Relaxed crystal structures

Cu2HgI4 (I-4), relaxed in HSE06:
{"group": "I-4", "cell": {"a": 6.261, "c": 12.317}, "sites": [["Hg", "2a", 0, 0, 0], ["Cu", "2b", 0, 0, 0.5], ["Cu", "2c", 0, 0.5, 0.25], ["I", "8g", 0.2391, 0.234, 0.6309]]}

Li2HgI4 (I-4), relaxed in HSE06:
{"group": "I-4", "cell": {"a": 6.382, "c": 12.946}, "sites": [["Hg", "2a", 0, 0, 0], ["Li", "2b", 0, 0, 0.5], ["Li", "2c", 0, 0.5, 0.25], ["I", "8g", 0.2439, 0.2493, 0.6285]]}

Cs2HgI4 (I4/mmm), relaxed in r2SCAN:
{"group": "I4/mmm", "cell": {"a": 6.066, "c": 18.873}, "sites": [["Hg", "2a", 0, 0, 0], ["Cs", "4e", 0, 0, 0.3637], ["I", "4c", 0, 0.5, 0], ["I", "4e", 0, 0, 0.1582]]}

Na2HgI4 (P-4m2), relaxed in HSE06:
{"group": "P-4m2", "cell": {"a": 4.49, "c": 13.974}, "sites": [["Hg", "1a", 0, 0, 0], ["Na", "2g", 0, 0.5, 0.3971], ["I", "2g", 0, 0.5, 0.123], ["I", "2g", 0, 0.5, 0.6247]]}

Li2HgI4 (P-4m2), relaxed in HSE06:
{"group": "P-4m2", "cell": {"a": 4.583, "c": 13.818}, "sites": [["Hg", "1a", 0, 0, 0], ["Li", "1c", 0.5, 0.5, 0.5], ["Li", "1d", 0, 0, 0.5], ["I", "2g", 0, 0.5, 0.1216], ["I", "2g", 0, 0.5, 0.6093]]}

Li2HgI4 (Pmm2), relaxed in HSE06:
{"group": "Pmm2", "cell": {"a": 4.667, "b": 4.605, "c": 12.032}, "sites": [["Hg", "1a", 0, 0, 0], ["I", "1b", 0, 0.5, 0.1551], ["Li", "1d", 0.5, 0.5, 0.3007], ["I", "1c", 0.5, 0, 0.4098], ["Li", "1a", 0, 0, 0.5585], ["I", "1b", 0, 0.5, 0.6701], ["I", "1c", 0.5, 0, 0.8775]]}

Na2HgI4 (P-4m2), relaxed in HSE06:
{"group": "P-4m2", "cell": {"a": 5, "c": 12.738}, "sites": [["Hg", "1a", 0, 0, 0], ["Na", "1c", 0.5, 0.5, 0.5], ["Na", "1d", 0, 0, 0.5], ["I", "2g", 0, 0.5, 0.1143], ["I", "2g", 0, 0.5, 0.6329]]}

K2HgI4 (P-4m2), relaxed in HSE06:
{"group": "P-4m2", "cell": {"a": 4.841, "c": 14.296}, "sites": [["Hg", "1a", 0, 0, 0], ["K", "2g", 0, 0.5, 0.3831], ["I", "2g", 0, 0.5, 0.1076], ["I", "2g", 0, 0.5, 0.6331]]}

Cu2HgI4 (P-4m2), relaxed in r2SCAN:
{"group": "P-4m2", "cell": {"a": 4.235, "c": 13.321}, "sites": [["Hg", "1a", 0, 0, 0], ["Cu", "1c", 0.5, 0.5, 0.5], ["Cu", "1d", 0, 0, 0.5], ["I", "2g", 0, 0.5, 0.1399], ["I", "2g", 0, 0.5, 0.6211]]}

Li2HgI4 (Pm), relaxed in r2SCAN:
{"group": "Pm", "cell": {"a": 9.06, "b": 4.495, "c": 6.419, "beta": 89.13}, "sites": [["Hg", "1a", 0, 0, 0], ["Li", "1a", 0.5382, 0, 0.0356], ["Li", "1b", 0.2874, 0.5, 0.5047], ["I", "1b", 1.0199, 0.5, 0.2839], ["I", "1b", 0.532, 0.5, 0.272], ["I", "1a", 0.2795, 0, 0.7684], ["I", "1a", 0.7668, 0, 0.7421]]}

K4HgSb2 (R-3m), relaxed in HSE06:
{"group": "R-3m", "cell": {"a": 6.059, "c": 29.832}, "sites": [["Hg", "3a", 0, 0, 0], ["Sb", "6c", 0, 0, 0.0893], ["K", "6c", 0, 0, 0.2082], ["K", "6c", 0, 0, 0.3891]]}
